Relaxed surfaces of K2MgGe (Cmcm)

Miller indices refer to the conventional cell with roughly a = 10.6 Å, b = 8.2 Å, c = 6.2 Å. A slab's termination, or an adsorbate's site, needn't be the most stable one. Unless it was free, the lattice is the bulk crystal's, which may come from another functional.

A (100) slab (6 Ge, 12 K and 6 Mg atoms), relaxed in r2SCAN:
24
Lattice="6.3121 0 0 0 8.3082 0 0 0 29.8097" pbc="T T F"
K 4.734 2.988 7.901
K 1.578 5.32 7.901
Mg 0 0 9.466
Mg 3.156 0 9.466
Ge 1.578 2.093 9.594
Ge 4.734 6.215 9.594
K 4.734 3.038 11.428
K 1.578 5.27 11.428
K 1.578 1.083 13.084
K 4.734 7.225 13.084
Ge 4.734 2.083 14.905
Mg 0 4.154 14.905
Mg 3.156 4.154 14.905
Ge 1.578 6.226 14.905
K 1.578 1.083 16.726
K 4.734 7.225 16.726
K 4.734 3.038 18.382
K 1.578 5.27 18.382
Ge 1.578 2.093 20.216
Ge 4.734 6.215 20.216
Mg 0 0 20.344
Mg 3.156 0 20.344
K 4.734 2.988 21.909
K 1.578 5.32 21.909

A (110) slab (4 Ge, 8 K and 4 Mg atoms), relaxed in r2SCAN:
16
Lattice="6.3121 0 0 0 6.7523 0 0 0 28.1695" pbc="T T F"
K 1.578 6.71 7.861
Ge 1.578 3.101 9.322
K 4.734 4.699 9.577
Mg 3.168 1.651 10.797
Mg 6.3 1.651 10.797
K 1.578 5.135 12.162
Ge 4.734 0.337 12.41
K 4.734 3.707 13.846
K 1.578 1.216 14.324
Ge 1.578 4.586 15.76
K 4.734 6.541 16.007
Mg 0.012 3.272 17.373
Mg 3.144 3.272 17.373
K 1.578 0.224 18.593
Ge 4.734 1.822 18.848
K 4.734 4.966 20.308

A (310) slab (8 Ge, 16 K and 8 Mg atoms), relaxed in r2SCAN:
32
Lattice="6.3121 0 0 0 13.5516 0 0 0 26.9747" pbc="T T F"
K 1.578 2.614 7.877
K 1.578 11.16 8.152
Mg 3.171 5.881 8.488
Mg 6.297 5.881 8.488
Ge 1.578 7.891 8.497
K 4.734 0.639 9.131
K 4.734 9.08 9.249
Ge 4.734 3.951 9.323
Ge 1.578 0.161 10.738
K 1.578 3.867 11.278
Mg 3.163 11.87 11.743
Mg 6.305 11.87 11.743
K 1.578 8.366 11.758
K 4.734 6.177 12.041
K 4.734 1.899 12.415
Ge 4.734 10.076 12.748
Ge 1.578 5.929 14.227
K 1.578 0.554 14.559
K 1.578 9.828 14.934
Mg 0.007 4.134 15.232
Mg 3.149 4.134 15.232
K 4.734 7.638 15.217
K 4.734 12.138 15.697
Ge 4.734 2.292 16.237
K 1.578 6.924 17.725
Ge 1.578 12.054 17.652
K 1.578 1.814 17.844
Ge 4.734 8.114 18.478
Mg 0.015 10.124 18.487
Mg 3.141 10.124 18.487
K 4.734 4.845 18.823
K 4.734 13.39 19.097

A (311) slab (16 Ge, 32 K and 16 Mg atoms), relaxed in r2SCAN:
64
Lattice="10.434 0 0 -1.0215 18.458 0 0 0 27.156" pbc="T T F"
K 7.735 13.387 7.77
Mg 0.531 16.266 7.794
K 8.348 3.996 7.856
K 4.537 8.552 8.93
K 4.033 17.882 8.93
Mg 3.22 5.153 9.042
Mg 2.747 14.413 9.124
K 1.372 1.784 9.446
Ge 0.681 5.229 9.481
Ge 5.794 5.401 9.465
Ge 0.136 14.401 9.464
K 8.58 7.605 9.631
K 0.926 11.016 9.61
Ge 5.266 14.663 9.573
K 7.911 16.918 9.788
Mg 5.17 3.11 10.528
Mg 4.671 12.332 10.525
K 8.567 4.45 11.773
K 1.503 7.615 11.764
K 8.019 13.677 11.793
K 0.967 16.955 11.76
Ge 3.971 10.249 11.939
Mg 6.595 10.207 11.928
Mg 7.125 1.028 12.024
Ge 4.511 1.052 12.004
Ge 9.197 10.253 12.127
Ge 9.729 1.005 12.18
K 1.867 3.656 12.53
K 5.104 6.66 12.524
K 1.361 12.972 12.609
K 4.585 15.956 12.603
Mg 8.523 8.182 13.527
Mg 8.016 17.435 13.629
K 4.743 12.645 14.547
K 2.022 0.498 14.632
K 5.259 3.503 14.626
K 1.519 9.66 14.553
Ge 7.831 6.154 14.976
Ge 7.342 15.363 15.029
Mg 0.001 6.13 15.132
Ge 2.615 6.106 15.152
Mg -0.49 15.409 15.228
Ge 2.134 15.368 15.217
K 8.993 2.709 15.383
K 5.138 8.661 15.396
K 8.52 11.939 15.363
K 4.602 18.001 15.392
Mg 1.956 4.049 16.628
Mg 1.434 13.285 16.631
K 8.628 8.699 17.368
K 5.179 14.601 17.546
K 7.959 18.012 17.525
Ge 0.839 10.954 17.583
Ge 1.332 1.757 17.691
Ge 6.446 1.93 17.675
K 5.755 5.375 17.71
Ge 5.969 11.215 17.692
Mg 3.358 11.203 18.032
Mg 3.906 2.005 18.114
K 2.071 7.735 18.226
K 1.568 17.064 18.226
K 9.212 3.163 19.3
Mg 5.574 9.35 19.362
K 8.803 12.229 19.386
